Relaxed structures from a DFT study of an adlayer of CO on Ir(111)

They can include metastable forms and reference structures, such as a clean host or a free molecule. Learned potentials proposed many of the starting structures, and made any amorphous part.

A slab (CIr96O), relaxed in rev-vdW-DF2 with the first 64 atoms held:
98
Lattice="10.9144 0 0 -5.4572 9.4522 0 0 0 27.5" pbc="T T F"
Ir 1.364 0.788 6
Ir 4.093 0.788 6
Ir 6.822 0.788 6
Ir 9.55 0.788 6
Ir 0 3.151 6
Ir 2.729 3.151 6
Ir 5.457 3.151 6
Ir 8.186 3.151 6
Ir -1.364 5.514 6
Ir 1.364 5.514 6
Ir 4.093 5.514 6
Ir 6.822 5.514 6
Ir -2.729 7.877 6
Ir 0 7.877 6
Ir 2.729 7.877 6
Ir 5.457 7.877 6
Ir 0 0 8.228
Ir 2.729 0 8.228
Ir 5.457 0 8.228
Ir 8.186 0 8.228
Ir -1.364 2.363 8.228
Ir 1.364 2.363 8.228
Ir 4.093 2.363 8.228
Ir 6.822 2.363 8.228
Ir -2.729 4.726 8.228
Ir 0 4.726 8.228
Ir 2.729 4.726 8.228
Ir 5.457 4.726 8.228
Ir -4.093 7.089 8.228
Ir -1.364 7.089 8.228
Ir 1.364 7.089 8.228
Ir 4.093 7.089 8.228
Ir 0 1.575 10.456
Ir 2.729 1.575 10.456
Ir 5.457 1.575 10.456
Ir 8.186 1.575 10.456
Ir -1.364 3.938 10.456
Ir 1.364 3.938 10.456
Ir 4.093 3.938 10.456
Ir 6.822 3.938 10.456
Ir -2.729 6.301 10.456
Ir 0 6.301 10.456
Ir 2.729 6.301 10.456
Ir 5.457 6.301 10.456
Ir -4.093 8.665 10.456
Ir -1.364 8.665 10.456
Ir 1.364 8.665 10.456
Ir 4.093 8.665 10.456
Ir 1.364 0.788 12.684
Ir 4.093 0.788 12.684
Ir 6.822 0.788 12.684
Ir 9.55 0.788 12.684
Ir 0 3.151 12.684
Ir 2.729 3.151 12.684
Ir 5.457 3.151 12.684
Ir 8.186 3.151 12.684
Ir -1.364 5.514 12.684
Ir 1.364 5.514 12.684
Ir 4.093 5.514 12.684
Ir 6.822 5.514 12.684
Ir -2.729 7.877 12.684
Ir 0 7.877 12.684
Ir 2.729 7.877 12.684
Ir 5.457 7.877 12.684
Ir -1.36 2.361 14.898
Ir 1.372 2.368 14.901
Ir 4.095 2.368 14.903
Ir 6.826 2.361 14.898
Ir -2.724 4.723 14.898
Ir 0.013 4.727 14.899
Ir 2.734 4.741 14.918
Ir 5.454 4.728 14.898
Ir -1.355 7.086 14.903
Ir 1.381 7.08 14.915
Ir 4.083 7.077 14.918
Ir 6.819 7.085 14.903
Ir 0.007 9.445 14.903
Ir 2.734 9.441 14.899
Ir 5.457 9.443 14.901
Ir -2.725 9.45 14.897
Ir 0.013 1.568 17.083
Ir 2.741 1.565 17.08
Ir 5.471 1.568 17.08
Ir 8.199 1.572 17.08
Ir -1.355 3.928 17.08
Ir 1.361 3.913 17.077
Ir 4.121 3.908 17.079
Ir 6.835 3.93 17.083
Ir -2.715 6.293 17.08
Ir -0.014 6.292 17.079
Ir 5.497 6.292 17.079
Ir -4.078 8.659 17.08
Ir -1.358 8.661 17.082
Ir 1.366 8.681 17.079
Ir 4.113 8.68 17.077
Ir 2.741 6.294 17.308
C 2.741 6.281 19.154
O 2.74 6.27 20.309

A slab (CIr96O), relaxed in rev-vdW-DF2 with the first 64 atoms held:
98
Lattice="10.9144 0 0 -5.4572 9.4522 0 0 0 27.5" pbc="T T F"
Ir 1.364 0.788 6
Ir 4.093 0.788 6
Ir 6.822 0.788 6
Ir 9.55 0.788 6
Ir 0 3.151 6
Ir 2.729 3.151 6
Ir 5.457 3.151 6
Ir 8.186 3.151 6
Ir -1.364 5.514 6
Ir 1.364 5.514 6
Ir 4.093 5.514 6
Ir 6.822 5.514 6
Ir -2.729 7.877 6
Ir 0 7.877 6
Ir 2.729 7.877 6
Ir 5.457 7.877 6
Ir 0 0 8.228
Ir 2.729 0 8.228
Ir 5.457 0 8.228
Ir 8.186 0 8.228
Ir -1.364 2.363 8.228
Ir 1.364 2.363 8.228
Ir 4.093 2.363 8.228
Ir 6.822 2.363 8.228
Ir -2.729 4.726 8.228
Ir 0 4.726 8.228
Ir 2.729 4.726 8.228
Ir 5.457 4.726 8.228
Ir -4.093 7.089 8.228
Ir -1.364 7.089 8.228
Ir 1.364 7.089 8.228
Ir 4.093 7.089 8.228
Ir 0 1.575 10.456
Ir 2.729 1.575 10.456
Ir 5.457 1.575 10.456
Ir 8.186 1.575 10.456
Ir -1.364 3.938 10.456
Ir 1.364 3.938 10.456
Ir 4.093 3.938 10.456
Ir 6.822 3.938 10.456
Ir -2.729 6.301 10.456
Ir 0 6.301 10.456
Ir 2.729 6.301 10.456
Ir 5.457 6.301 10.456
Ir -4.093 8.665 10.456
Ir -1.364 8.665 10.456
Ir 1.364 8.665 10.456
Ir 4.093 8.665 10.456
Ir 1.364 0.788 12.684
Ir 4.093 0.788 12.684
Ir 6.822 0.788 12.684
Ir 9.55 0.788 12.684
Ir 0 3.151 12.684
Ir 2.729 3.151 12.684
Ir 5.457 3.151 12.684
Ir 8.186 3.151 12.684
Ir -1.364 5.514 12.684
Ir 1.364 5.514 12.684
Ir 4.093 5.514 12.684
Ir 6.822 5.514 12.684
Ir -2.729 7.877 12.684
Ir 0 7.877 12.684
Ir 2.729 7.877 12.684
Ir 5.457 7.877 12.684
Ir 0.003 -0.001 14.897
Ir 2.734 -0.001 14.903
Ir -1.349 2.367 14.906
Ir 1.364 2.368 14.9
Ir 4.097 2.361 14.898
Ir 6.829 2.362 14.898
Ir -2.717 4.727 14.9
Ir 0.003 4.725 14.901
Ir 2.724 4.724 14.9
Ir 5.46 4.722 14.903
Ir -4.09 7.088 14.899
Ir -1.36 7.079 14.9
Ir 1.369 7.074 14.906
Ir 4.095 7.087 14.897
Ir 0.005 9.447 14.898
Ir 2.731 9.451 14.9
Ir 0.016 1.532 17.078
Ir 2.745 1.567 17.084
Ir 5.473 1.567 17.08
Ir 8.196 1.568 17.083
Ir -1.389 3.914 17.149
Ir 4.108 3.928 17.084
Ir 6.836 3.925 17.081
Ir -2.752 6.315 17.077
Ir 0.008 6.335 17.149
Ir 2.774 6.309 17.078
Ir 5.468 6.295 17.082
Ir -4.082 8.658 17.082
Ir -1.346 8.659 17.081
Ir 1.376 8.659 17.083
Ir 4.104 8.658 17.082
Ir 1.422 3.905 17.152
C 0.021 4.714 18.516
O 0.021 4.714 19.71

A slab (CIr96O), relaxed in rev-vdW-DF2 with the first 64 atoms held:
98
Lattice="10.9144 0 0 -5.4572 9.4522 0 0 0 27.5" pbc="T T F"
Ir 1.364 0.788 6
Ir 4.093 0.788 6
Ir 6.822 0.788 6
Ir 9.55 0.788 6
Ir 0 3.151 6
Ir 2.729 3.151 6
Ir 5.457 3.151 6
Ir 8.186 3.151 6
Ir -1.364 5.514 6
Ir 1.364 5.514 6
Ir 4.093 5.514 6
Ir 6.822 5.514 6
Ir -2.729 7.877 6
Ir 0 7.877 6
Ir 2.729 7.877 6
Ir 5.457 7.877 6
Ir 0 0 8.228
Ir 2.729 0 8.228
Ir 5.457 0 8.228
Ir 8.186 0 8.228
Ir -1.364 2.363 8.228
Ir 1.364 2.363 8.228
Ir 4.093 2.363 8.228
Ir 6.822 2.363 8.228
Ir -2.729 4.726 8.228
Ir 0 4.726 8.228
Ir 2.729 4.726 8.228
Ir 5.457 4.726 8.228
Ir -4.093 7.089 8.228
Ir -1.364 7.089 8.228
Ir 1.364 7.089 8.228
Ir 4.093 7.089 8.228
Ir 0 1.575 10.456
Ir 2.729 1.575 10.456
Ir 5.457 1.575 10.456
Ir 8.186 1.575 10.456
Ir -1.364 3.938 10.456
Ir 1.364 3.938 10.456
Ir 4.093 3.938 10.456
Ir 6.822 3.938 10.456
Ir -2.729 6.301 10.456
Ir 0 6.301 10.456
Ir 2.729 6.301 10.456
Ir 5.457 6.301 10.456
Ir -4.093 8.665 10.456
Ir -1.364 8.665 10.456
Ir 1.364 8.665 10.456
Ir 4.093 8.665 10.456
Ir 1.364 0.788 12.684
Ir 4.093 0.788 12.684
Ir 6.822 0.788 12.684
Ir 9.55 0.788 12.684
Ir 0 3.151 12.684
Ir 2.729 3.151 12.684
Ir 5.457 3.151 12.684
Ir 8.186 3.151 12.684
Ir -1.364 5.514 12.684
Ir 1.364 5.514 12.684
Ir 4.093 5.514 12.684
Ir 6.822 5.514 12.684
Ir -2.729 7.877 12.684
Ir 0 7.877 12.684
Ir 2.729 7.877 12.684
Ir 5.457 7.877 12.684
Ir -1.363 2.362 14.9
Ir 1.368 2.362 14.897
Ir 4.098 2.362 14.903
Ir 6.826 2.358 14.897
Ir -2.722 4.725 14.897
Ir 0.015 4.73 14.907
Ir 2.728 4.731 14.899
Ir 5.461 4.724 14.898
Ir -4.09 7.085 14.902
Ir -1.353 7.091 14.9
Ir 1.367 7.087 14.9
Ir 4.088 7.087 14.899
Ir -5.455 9.45 14.897
Ir 0.004 9.442 14.9
Ir 2.733 9.437 14.907
Ir -2.726 9.451 14.899
Ir 0.011 1.57 17.081
Ir 2.74 1.569 17.082
Ir 5.476 1.569 17.081
Ir 8.196 1.57 17.082
Ir -1.354 3.932 17.083
Ir 1.379 3.895 17.078
Ir 4.109 3.93 17.083
Ir 6.838 3.929 17.08
Ir -2.713 6.289 17.081
Ir -0.025 6.278 17.148
Ir 5.473 6.292 17.083
Ir -4.081 8.658 17.082
Ir -1.387 8.678 17.078
Ir 1.372 8.697 17.149
Ir 4.138 8.673 17.077
Ir 2.785 6.268 17.154
C 1.395 7.071 18.517
O 1.386 7.076 19.712

A slab (CIr96O), relaxed in rev-vdW-DF2 with the first 64 atoms held:
98
Lattice="10.9144 0 0 -5.4572 9.4522 0 0 0 27.5" pbc="T T F"
Ir 1.364 0.788 6
Ir 4.093 0.788 6
Ir 6.822 0.788 6
Ir 9.55 0.788 6
Ir 0 3.151 6
Ir 2.729 3.151 6
Ir 5.457 3.151 6
Ir 8.186 3.151 6
Ir -1.364 5.514 6
Ir 1.364 5.514 6
Ir 4.093 5.514 6
Ir 6.822 5.514 6
Ir -2.729 7.877 6
Ir 0 7.877 6
Ir 2.729 7.877 6
Ir 5.457 7.877 6
Ir 0 0 8.228
Ir 2.729 0 8.228
Ir 5.457 0 8.228
Ir 8.186 0 8.228
Ir -1.364 2.363 8.228
Ir 1.364 2.363 8.228
Ir 4.093 2.363 8.228
Ir 6.822 2.363 8.228
Ir -2.729 4.726 8.228
Ir 0 4.726 8.228
Ir 2.729 4.726 8.228
Ir 5.457 4.726 8.228
Ir -4.093 7.089 8.228
Ir -1.364 7.089 8.228
Ir 1.364 7.089 8.228
Ir 4.093 7.089 8.228
Ir 0 1.575 10.456
Ir 2.729 1.575 10.456
Ir 5.457 1.575 10.456
Ir 8.186 1.575 10.456
Ir -1.364 3.938 10.456
Ir 1.364 3.938 10.456
Ir 4.093 3.938 10.456
Ir 6.822 3.938 10.456
Ir -2.729 6.301 10.456
Ir 0 6.301 10.456
Ir 2.729 6.301 10.456
Ir 5.457 6.301 10.456
Ir -4.093 8.665 10.456
Ir -1.364 8.665 10.456
Ir 1.364 8.665 10.456
Ir 4.093 8.665 10.456
Ir 1.364 0.788 12.684
Ir 4.093 0.788 12.684
Ir 6.822 0.788 12.684
Ir 9.55 0.788 12.684
Ir 0 3.151 12.684
Ir 2.729 3.151 12.684
Ir 5.457 3.151 12.684
Ir 8.186 3.151 12.684
Ir -1.364 5.514 12.684
Ir 1.364 5.514 12.684
Ir 4.093 5.514 12.684
Ir 6.822 5.514 12.684
Ir -2.729 7.877 12.684
Ir 0 7.877 12.684
Ir 2.729 7.877 12.684
Ir 5.457 7.877 12.684
Ir -1.36 2.362 14.902
Ir 1.369 2.357 14.897
Ir 4.095 2.361 14.9
Ir 6.825 2.362 14.898
Ir -2.729 4.731 14.899
Ir 0.004 4.723 14.897
Ir 2.735 4.724 14.897
Ir 5.472 4.73 14.907
Ir -4.09 7.087 14.901
Ir -1.369 7.087 14.899
Ir 1.367 7.085 14.903
Ir 4.104 7.09 14.9
Ir -2.725 9.436 14.906
Ir 0.002 9.449 14.897
Ir 5.462 9.442 14.9
Ir 2.731 9.45 14.899
Ir 0.018 1.569 17.081
Ir 2.74 1.57 17.082
Ir 5.468 1.569 17.081
Ir 8.197 1.568 17.082
Ir -1.348 3.93 17.083
Ir 1.379 3.929 17.08
Ir 4.103 3.93 17.082
Ir 6.837 3.894 17.078
Ir 0.015 6.291 17.083
Ir 2.742 6.288 17.081
Ir 5.43 6.277 17.148
Ir -4.085 8.696 17.149
Ir -1.32 8.672 17.077
Ir 1.375 8.658 17.082
Ir 4.07 8.678 17.077
Ir -2.672 6.268 17.153
C -4.068 7.075 18.516
O -4.074 7.072 19.71

A slab (C4Ir96O4), relaxed in rev-vdW-DF2 with the first 64 atoms held:
104
Lattice="10.9144 0 0 -5.4572 9.4522 0 0 0 27.5" pbc="T T F"
Ir 1.364 0.788 6
Ir 4.093 0.788 6
Ir 6.822 0.788 6
Ir 9.55 0.788 6
Ir 0 3.151 6
Ir 2.729 3.151 6
Ir 5.457 3.151 6
Ir 8.186 3.151 6
Ir -1.364 5.514 6
Ir 1.364 5.514 6
Ir 4.093 5.514 6
Ir 6.822 5.514 6
Ir -2.729 7.877 6
Ir 0 7.877 6
Ir 2.729 7.877 6
Ir 5.457 7.877 6
Ir 0 0 8.228
Ir 2.729 0 8.228
Ir 5.457 0 8.228
Ir 8.186 0 8.228
Ir -1.364 2.363 8.228
Ir 1.364 2.363 8.228
Ir 4.093 2.363 8.228
Ir 6.822 2.363 8.228
Ir -2.729 4.726 8.228
Ir 0 4.726 8.228
Ir 2.729 4.726 8.228
Ir 5.457 4.726 8.228
Ir -4.093 7.089 8.228
Ir -1.364 7.089 8.228
Ir 1.364 7.089 8.228
Ir 4.093 7.089 8.228
Ir 0 1.575 10.456
Ir 2.729 1.575 10.456
Ir 5.457 1.575 10.456
Ir 8.186 1.575 10.456
Ir -1.364 3.938 10.456
Ir 1.364 3.938 10.456
Ir 4.093 3.938 10.456
Ir 6.822 3.938 10.456
Ir -2.729 6.301 10.456
Ir 0 6.301 10.456
Ir 2.729 6.301 10.456
Ir 5.457 6.301 10.456
Ir -4.093 8.665 10.456
Ir -1.364 8.665 10.456
Ir 1.364 8.665 10.456
Ir 4.093 8.665 10.456
Ir 1.364 0.788 12.684
Ir 4.093 0.788 12.684
Ir 6.822 0.788 12.684
Ir 9.55 0.788 12.684
Ir 0 3.151 12.684
Ir 2.729 3.151 12.684
Ir 5.457 3.151 12.684
Ir 8.186 3.151 12.684
Ir -1.364 5.514 12.684
Ir 1.364 5.514 12.684
Ir 4.093 5.514 12.684
Ir 6.822 5.514 12.684
Ir -2.729 7.877 12.684
Ir 0 7.877 12.684
Ir 2.729 7.877 12.684
Ir 5.457 7.877 12.684
Ir 5.458 0.01 14.911
Ir 8.194 0.001 14.892
Ir -1.363 2.373 14.911
Ir 1.373 2.364 14.892
Ir 4.104 2.352 14.908
Ir 6.817 2.354 14.907
Ir -2.717 4.715 14.908
Ir -0.005 4.717 14.907
Ir 2.73 4.736 14.911
Ir 5.466 4.727 14.892
Ir -4.092 7.099 14.911
Ir -1.356 7.09 14.892
Ir 1.375 7.078 14.908
Ir 4.088 7.08 14.907
Ir -5.446 9.441 14.908
Ir -2.733 9.443 14.907
Ir 0.02 1.57 17.066
Ir 2.724 1.585 17.065
Ir 8.207 1.554 17.063
Ir 1.385 3.917 17.063
Ir 4.114 3.933 17.066
Ir 6.817 3.948 17.065
Ir -2.708 6.296 17.066
Ir -0.005 6.312 17.065
Ir 5.478 6.281 17.063
Ir -1.343 8.643 17.063
Ir 1.385 8.66 17.066
Ir 4.088 8.674 17.065
Ir 5.472 1.57 17.307
Ir -1.349 3.933 17.307
Ir 2.744 6.296 17.307
Ir -4.077 8.659 17.307
C 5.469 1.559 19.151
C -1.344 3.927 19.151
C 2.741 6.285 19.151
C -4.073 8.653 19.151
O 5.467 1.551 20.307
O -1.338 3.923 20.307
O 2.739 6.277 20.307
O -4.067 8.649 20.307

A slab (C4Ir96O4), relaxed in rev-vdW-DF2 with the first 64 atoms held:
104
Lattice="10.9144 0 0 -5.4572 9.4522 0 0 0 27.5" pbc="T T F"
Ir 1.364 0.788 6
Ir 4.093 0.788 6
Ir 6.822 0.788 6
Ir 9.55 0.788 6
Ir 0 3.151 6
Ir 2.729 3.151 6
Ir 5.457 3.151 6
Ir 8.186 3.151 6
Ir -1.364 5.514 6
Ir 1.364 5.514 6
Ir 4.093 5.514 6
Ir 6.822 5.514 6
Ir -2.729 7.877 6
Ir 0 7.877 6
Ir 2.729 7.877 6
Ir 5.457 7.877 6
Ir 0 0 8.228
Ir 2.729 0 8.228
Ir 5.457 0 8.228
Ir 8.186 0 8.228
Ir -1.364 2.363 8.228
Ir 1.364 2.363 8.228
Ir 4.093 2.363 8.228
Ir 6.822 2.363 8.228
Ir -2.729 4.726 8.228
Ir 0 4.726 8.228
Ir 2.729 4.726 8.228
Ir 5.457 4.726 8.228
Ir -4.093 7.089 8.228
Ir -1.364 7.089 8.228
Ir 1.364 7.089 8.228
Ir 4.093 7.089 8.228
Ir 0 1.575 10.456
Ir 2.729 1.575 10.456
Ir 5.457 1.575 10.456
Ir 8.186 1.575 10.456
Ir -1.364 3.938 10.456
Ir 1.364 3.938 10.456
Ir 4.093 3.938 10.456
Ir 6.822 3.938 10.456
Ir -2.729 6.301 10.456
Ir 0 6.301 10.456
Ir 2.729 6.301 10.456
Ir 5.457 6.301 10.456
Ir -4.093 8.665 10.456
Ir -1.364 8.665 10.456
Ir 1.364 8.665 10.456
Ir 4.093 8.665 10.456
Ir 1.364 0.788 12.684
Ir 4.093 0.788 12.684
Ir 6.822 0.788 12.684
Ir 9.55 0.788 12.684
Ir 0 3.151 12.684
Ir 2.729 3.151 12.684
Ir 5.457 3.151 12.684
Ir 8.186 3.151 12.684
Ir -1.364 5.514 12.684
Ir 1.364 5.514 12.684
Ir 4.093 5.514 12.684
Ir 6.822 5.514 12.684
Ir -2.729 7.877 12.684
Ir 0 7.877 12.684
Ir 2.729 7.877 12.684
Ir 5.457 7.877 12.684
Ir 2.728 0.016 14.904
Ir -1.353 2.369 14.905
Ir 1.374 2.357 14.907
Ir 4.079 2.356 14.905
Ir 6.83 2.36 14.892
Ir -2.71 4.715 14.904
Ir 0.001 4.713 14.905
Ir 2.731 4.73 14.904
Ir 5.454 4.727 14.897
Ir -1.357 7.084 14.892
Ir 1.386 7.078 14.906
Ir 4.083 7.095 14.936
Ir 6.819 7.092 14.897
Ir 0.009 9.447 14.894
Ir 2.75 9.439 14.906
Ir 5.455 9.448 14.904
Ir 0.014 1.574 17.057
Ir 5.486 1.567 17.066
Ir 8.169 1.58 17.059
Ir 1.373 3.927 17.057
Ir 4.128 3.927 17.06
Ir 6.813 3.93 17.065
Ir -2.725 6.313 17.065
Ir -0.013 6.314 17.059
Ir 5.502 6.276 17.074
Ir -4.065 8.64 17.06
Ir -1.343 8.644 17.066
Ir 1.345 8.676 17.072
Ir 2.745 1.566 17.306
Ir -1.36 3.936 17.311
Ir 2.723 6.276 17.287
Ir 4.113 8.682 17.287
C 2.641 6.113 19.126
C 4.213 8.838 19.126
C 2.738 1.571 19.151
C -1.339 3.925 19.155
O 2.732 1.574 20.307
O -1.322 3.916 20.311
O 2.59 6.006 20.276
O 4.281 8.939 20.275

A slab (C4Ir96O4), relaxed in rev-vdW-DF2 with the first 64 atoms held:
104
Lattice="10.9144 0 0 -5.4572 9.4522 0 0 0 27.5" pbc="T T F"
Ir 1.364 0.788 6
Ir 4.093 0.788 6
Ir 6.822 0.788 6
Ir 9.55 0.788 6
Ir 0 3.151 6
Ir 2.729 3.151 6
Ir 5.457 3.151 6
Ir 8.186 3.151 6
Ir -1.364 5.514 6
Ir 1.364 5.514 6
Ir 4.093 5.514 6
Ir 6.822 5.514 6
Ir -2.729 7.877 6
Ir 0 7.877 6
Ir 2.729 7.877 6
Ir 5.457 7.877 6
Ir 0 0 8.228
Ir 2.729 0 8.228
Ir 5.457 0 8.228
Ir 8.186 0 8.228
Ir -1.364 2.363 8.228
Ir 1.364 2.363 8.228
Ir 4.093 2.363 8.228
Ir 6.822 2.363 8.228
Ir -2.729 4.726 8.228
Ir 0 4.726 8.228
Ir 2.729 4.726 8.228
Ir 5.457 4.726 8.228
Ir -4.093 7.089 8.228
Ir -1.364 7.089 8.228
Ir 1.364 7.089 8.228
Ir 4.093 7.089 8.228
Ir 0 1.575 10.456
Ir 2.729 1.575 10.456
Ir 5.457 1.575 10.456
Ir 8.186 1.575 10.456
Ir -1.364 3.938 10.456
Ir 1.364 3.938 10.456
Ir 4.093 3.938 10.456
Ir 6.822 3.938 10.456
Ir -2.729 6.301 10.456
Ir 0 6.301 10.456
Ir 2.729 6.301 10.456
Ir 5.457 6.301 10.456
Ir -4.093 8.665 10.456
Ir -1.364 8.665 10.456
Ir 1.364 8.665 10.456
Ir 4.093 8.665 10.456
Ir 1.364 0.788 12.684
Ir 4.093 0.788 12.684
Ir 6.822 0.788 12.684
Ir 9.55 0.788 12.684
Ir 0 3.151 12.684
Ir 2.729 3.151 12.684
Ir 5.457 3.151 12.684
Ir 8.186 3.151 12.684
Ir -1.364 5.514 12.684
Ir 1.364 5.514 12.684
Ir 4.093 5.514 12.684
Ir 6.822 5.514 12.684
Ir -2.729 7.877 12.684
Ir 0 7.877 12.684
Ir 2.729 7.877 12.684
Ir 5.457 7.877 12.684
Ir -1.358 2.359 14.884
Ir 1.369 2.369 14.912
Ir 4.1 2.359 14.884
Ir 6.826 2.369 14.912
Ir 0.009 4.721 14.913
Ir 2.726 4.719 14.912
Ir 5.467 4.721 14.913
Ir 8.183 4.719 14.912
Ir -4.086 7.085 14.884
Ir -1.36 7.096 14.912
Ir 1.371 7.085 14.884
Ir 4.098 7.095 14.912
Ir -2.719 9.447 14.913
Ir -0.003 9.445 14.912
Ir 2.738 9.447 14.913
Ir 5.454 9.445 14.912
Ir 0 1.575 17.068
Ir 2.75 1.57 17.066
Ir 5.456 1.576 17.068
Ir 8.206 1.569 17.066
Ir -1.349 3.924 17.067
Ir 4.108 3.923 17.066
Ir -2.729 6.301 17.068
Ir 0.021 6.296 17.067
Ir 2.728 6.302 17.068
Ir 5.478 6.296 17.067
Ir -4.078 8.65 17.066
Ir 1.38 8.649 17.067
Ir 1.38 3.929 17.314
Ir 6.838 3.929 17.314
Ir -1.348 8.655 17.314
Ir 4.109 8.655 17.314
C 1.385 3.927 19.157
C 6.844 3.926 19.157
C -1.344 8.653 19.157
C 4.114 8.652 19.157
O 1.389 3.925 20.312
O 6.85 3.923 20.312
O 4.118 8.649 20.312
O -1.339 8.651 20.312

A slab (C4Ir96O4), relaxed in rev-vdW-DF2 with the first 64 atoms held:
104
Lattice="10.9144 0 0 -5.4572 9.4522 0 0 0 27.5" pbc="T T F"
Ir 1.364 0.788 6
Ir 4.093 0.788 6
Ir 6.822 0.788 6
Ir 9.55 0.788 6
Ir 0 3.151 6
Ir 2.729 3.151 6
Ir 5.457 3.151 6
Ir 8.186 3.151 6
Ir -1.364 5.514 6
Ir 1.364 5.514 6
Ir 4.093 5.514 6
Ir 6.822 5.514 6
Ir -2.729 7.877 6
Ir 0 7.877 6
Ir 2.729 7.877 6
Ir 5.457 7.877 6
Ir 0 0 8.228
Ir 2.729 0 8.228
Ir 5.457 0 8.228
Ir 8.186 0 8.228
Ir -1.364 2.363 8.228
Ir 1.364 2.363 8.228
Ir 4.093 2.363 8.228
Ir 6.822 2.363 8.228
Ir -2.729 4.726 8.228
Ir 0 4.726 8.228
Ir 2.729 4.726 8.228
Ir 5.457 4.726 8.228
Ir -4.093 7.089 8.228
Ir -1.364 7.089 8.228
Ir 1.364 7.089 8.228
Ir 4.093 7.089 8.228
Ir 0 1.575 10.456
Ir 2.729 1.575 10.456
Ir 5.457 1.575 10.456
Ir 8.186 1.575 10.456
Ir -1.364 3.938 10.456
Ir 1.364 3.938 10.456
Ir 4.093 3.938 10.456
Ir 6.822 3.938 10.456
Ir -2.729 6.301 10.456
Ir 0 6.301 10.456
Ir 2.729 6.301 10.456
Ir 5.457 6.301 10.456
Ir -4.093 8.665 10.456
Ir -1.364 8.665 10.456
Ir 1.364 8.665 10.456
Ir 4.093 8.665 10.456
Ir 1.364 0.788 12.684
Ir 4.093 0.788 12.684
Ir 6.822 0.788 12.684
Ir 9.55 0.788 12.684
Ir 0 3.151 12.684
Ir 2.729 3.151 12.684
Ir 5.457 3.151 12.684
Ir 8.186 3.151 12.684
Ir -1.364 5.514 12.684
Ir 1.364 5.514 12.684
Ir 4.093 5.514 12.684
Ir 6.822 5.514 12.684
Ir -2.729 7.877 12.684
Ir 0 7.877 12.684
Ir 2.729 7.877 12.684
Ir 5.457 7.877 12.684
Ir 8.201 0.005 14.904
Ir 1.359 2.362 14.893
Ir 4.095 2.36 14.896
Ir 6.851 2.357 14.907
Ir 9.546 2.364 14.933
Ir -2.712 4.711 14.908
Ir 0 4.716 14.902
Ir 2.728 4.742 14.905
Ir 5.472 4.728 14.899
Ir -4.093 7.099 14.909
Ir -1.363 7.082 14.888
Ir 1.38 7.08 14.907
Ir 4.088 7.086 14.907
Ir -5.453 9.445 14.909
Ir -2.743 9.438 14.906
Ir 0.007 9.449 14.894
Ir 0.042 1.571 17.071
Ir 2.748 1.584 17.065
Ir 5.442 1.569 17.064
Ir 1.393 3.915 17.061
Ir 4.116 3.914 17.07
Ir 6.804 3.947 17.072
Ir -2.714 6.301 17.063
Ir -0.005 6.319 17.063
Ir 5.476 6.278 17.064
Ir -1.335 8.659 17.068
Ir 1.35 8.66 17.059
Ir 4.105 8.652 17.061
Ir 8.175 1.55 17.292
Ir -1.338 3.958 17.295
Ir 2.739 6.292 17.303
Ir -4.074 8.661 17.312
C 8.116 1.383 19.131
C -1.24 4.098 19.133
C 2.742 6.294 19.148
C -4.083 8.65 19.156
O 8.081 1.272 20.281
O -1.172 4.188 20.283
O 2.744 6.296 20.304
O -4.088 8.643 20.312
